Relaxed structures: I4/mmm Sr2TiO4(001) on P4/nmm Bi2OS2(001)

1 cell of Sr2TiO4(001) on 1 of Bi2OS2(001), with [100] along [100]; the film is strained by +1.8% and +1.8% in the plane and −0.9% along its normal. The learned potential PET-MAD placed the film on the substrate, for up to three pairs of terminations. DFT then relaxed up to 6 Å on each side of the interface, with the rest of the substrate held and the rest of the film rigid, and the same atoms of each slab alone.

The strained slab of I4/mmm Sr2TiO4(001) alone (12 O, 6 Sr and 3 Ti atoms), relaxed in r2SCAN+rVV10:
21
Lattice="3.9508 0 0 0 3.9508 0 0 0 30.24" pbc="T T F"
O 0.03 1.968 6.959
Sr 1.954 0.009 7.147
O 1.988 1.976 8.889
Ti 3.936 1.981 8.879
O 0.003 3.949 8.889
Sr 1.968 0.001 10.708
O 0.021 1.972 10.868
O 1.981 3.949 13.148
Sr 0.006 1.973 13.32
O 1.981 1.973 15.12
O 0.006 3.948 15.121
Ti 1.981 3.949 15.121
Sr 0.006 1.973 16.922
O 1.981 3.949 17.093
O 3.945 1.974 19.376
Sr 1.985 0.001 19.544
Ti 0.019 1.982 21.371
O 1.973 1.976 21.358
O 0.006 3.949 21.358
Sr 1.993 0.004 23.102
O 3.94 1.971 23.286
